Relaxed surfaces of Fe2PAs (P21/m)

Miller indices refer to the conventional cell with roughly a = 5.2 Å, b = 3.1 Å, c = 5.8 Å, beta = 90.5°. A slab's termination, or an adsorbate's site, needn't be the most stable one. Unless it was free, the lattice is the bulk crystal's, which may come from another functional.

A (101) slab (12 As, 24 Fe and 12 P atoms), relaxed in PBEsol:
48
Lattice="3.121 0 0 0 15.696 0 0 0 24.8201" pbc="T T F"
As 0.78 6.927 7.011
As 0.78 14.775 7.011
P 0.78 2.532 7.616
P 0.78 10.38 7.616
Fe 2.341 0.84 7.688
Fe 2.341 8.688 7.688
Fe 0.78 4.706 7.956
Fe 0.78 12.554 7.956
Fe 2.341 3.065 9.217
Fe 2.341 10.913 9.217
P 2.341 5.29 9.42
Fe 0.78 6.922 9.353
P 2.341 13.138 9.42
Fe 0.78 14.77 9.353
As 2.341 0.716 9.965
As 2.341 8.564 9.965
As 0.78 2.741 10.975
As 0.78 10.589 10.975
P 0.78 6.046 11.463
P 0.78 13.894 11.463
Fe 2.341 4.431 11.558
Fe 2.341 12.279 11.558
Fe 0.78 0.398 11.718
Fe 0.78 8.246 11.718
Fe 2.341 6.567 13.102
Fe 2.341 14.415 13.102
Fe 0.78 2.534 13.262
Fe 0.78 10.382 13.262
P 2.341 0.918 13.357
P 2.341 8.766 13.357
As 2.341 4.224 13.845
As 2.341 12.072 13.845
As 0.78 6.249 14.855
As 0.78 14.097 14.855
P 0.78 1.675 15.4
P 0.78 9.523 15.4
Fe 2.341 0.043 15.467
Fe 2.341 7.891 15.467
Fe 0.78 3.9 15.603
Fe 0.78 11.748 15.603
Fe 2.341 2.258 16.864
Fe 2.341 10.106 16.864
Fe 0.78 6.125 17.132
Fe 0.78 13.973 17.132
P 2.341 4.432 17.204
P 2.341 12.28 17.204
As 2.341 0.038 17.809
As 2.341 7.886 17.809

A (001) slab (4 As, 8 Fe and 4 P atoms), relaxed in PBEsol:
16
Lattice="3.121 0 0 0 5.2176 0 0 0 24.9792" pbc="T T F"
As 2.341 1.606 6.995
Fe 0.78 0.062 8.005
Fe 0.78 2.652 8.488
P 2.341 4.188 9.125
P 0.78 1.019 9.956
Fe 2.341 2.585 10.662
Fe 2.341 0.013 11.217
As 0.78 3.659 12.063
As 2.341 1.559 12.916
Fe 0.78 5.204 13.763
Fe 0.78 2.633 14.317
P 2.341 4.198 15.024
P 0.78 1.029 15.854
Fe 2.341 2.565 16.491
Fe 2.341 5.155 16.975
As 0.78 3.611 17.984

A (011) slab (16 As, 32 Fe and 16 P atoms), relaxed in PBEsol:
64
Lattice="5.2176 0 0 -0.0404 13.2509 0 0 0 24.1757" pbc="T T F"
As 3.586 5.815 6.925
As 3.566 12.44 6.925
P 4.25 2.565 7.2
P 4.23 9.19 7.2
Fe 5.12 0.666 8.008
Fe 2.581 3.804 7.969
Fe 5.1 7.291 8.008
Fe 2.561 10.429 7.969
Fe 5.132 4.412 8.135
Fe 5.112 11.037 8.135
Fe 2.672 1.229 8.224
Fe 2.652 7.855 8.224
As 1.581 5.866 8.685
As 1.561 12.491 8.685
P 0.955 2.535 8.757
P 0.935 9.16 8.757
P 4.195 1.116 9.904
As 3.637 4.445 9.872
P 4.175 7.742 9.904
As 3.617 11.071 9.872
Fe 2.55 2.454 10.533
Fe 2.53 9.08 10.533
Fe 5.197 5.922 10.624
Fe 5.176 12.547 10.624
Fe 5.206 2.944 10.793
Fe 5.185 9.569 10.793
Fe 2.6 6.42 10.863
Fe 2.58 13.045 10.863
P 0.994 1.099 11.589
As 1.542 4.445 11.591
P 0.974 7.724 11.589
As 1.522 11.07 11.591
As 3.635 2.926 12.585
P 4.183 6.272 12.587
As 3.615 9.551 12.585
P 4.163 12.897 12.587
Fe 2.577 0.951 13.313
Fe 2.557 7.576 13.313
Fe 5.189 4.427 13.383
Fe 5.169 11.052 13.383
Fe 5.198 1.449 13.551
Fe 2.627 4.916 13.643
Fe 5.178 8.074 13.551
Fe 2.607 11.542 13.643
As 1.54 2.925 14.304
P 0.982 6.254 14.272
As 1.52 9.55 14.304
P 0.962 12.879 14.272
P 4.222 4.836 15.419
P 4.202 11.461 15.419
As 3.596 1.504 15.491
As 3.576 8.13 15.491
Fe 0.045 2.959 16.041
Fe 2.505 6.141 15.952
Fe 0.025 9.584 16.041
Fe 2.485 12.766 15.952
Fe 0.078 0.079 16.168
Fe 2.596 3.567 16.206
Fe 0.057 6.704 16.168
Fe 2.576 10.192 16.206
P 0.927 4.805 16.976
P 0.907 11.431 16.976
As 1.591 1.555 17.25
As 1.571 8.181 17.25

A (10-1) slab (12 As, 24 Fe and 12 P atoms), relaxed in PBEsol:
48
Lattice="3.121 0 0 0 15.6422 0 0 0 24.8559" pbc="T T F"
P 0.78 4.76 7.169
P 0.78 12.581 7.169
As 0.78 1.359 7.444
As 0.78 9.18 7.444
Fe 2.341 3.221 7.79
Fe 0.78 6.899 7.791
Fe 2.341 11.042 7.79
Fe 0.78 14.72 7.791
Fe 2.341 0.982 9.323
Fe 2.341 8.803 9.323
Fe 0.78 4.691 9.357
As 2.341 6.501 9.39
Fe 0.78 12.512 9.357
As 2.341 14.322 9.39
P 2.341 3.129 9.988
P 2.341 10.95 9.988
P 0.78 1.219 10.94
P 0.78 9.04 10.94
As 0.78 5.719 11.548
As 0.78 13.54 11.548
Fe 0.78 3.404 11.593
Fe 0.78 11.225 11.593
Fe 2.341 7.496 11.677
Fe 2.341 15.317 11.677
Fe 0.78 1.212 13.178
Fe 0.78 9.033 13.178
As 2.341 2.988 13.308
Fe 2.341 5.303 13.263
As 2.341 10.809 13.308
Fe 2.341 13.124 13.263
P 2.341 7.489 13.916
P 2.341 15.31 13.916
P 0.78 5.579 14.867
P 0.78 13.4 14.867
As 0.78 2.206 15.466
Fe 2.341 4.017 15.499
Fe 0.78 7.726 15.533
As 0.78 10.028 15.466
Fe 2.341 11.838 15.499
Fe 0.78 15.547 15.533
Fe 2.341 1.808 17.065
Fe 0.78 5.486 17.066
Fe 2.341 9.63 17.065
Fe 0.78 13.308 17.066
As 2.341 7.349 17.412
As 2.341 15.17 17.412
P 2.341 3.947 17.687
P 2.341 11.769 17.687
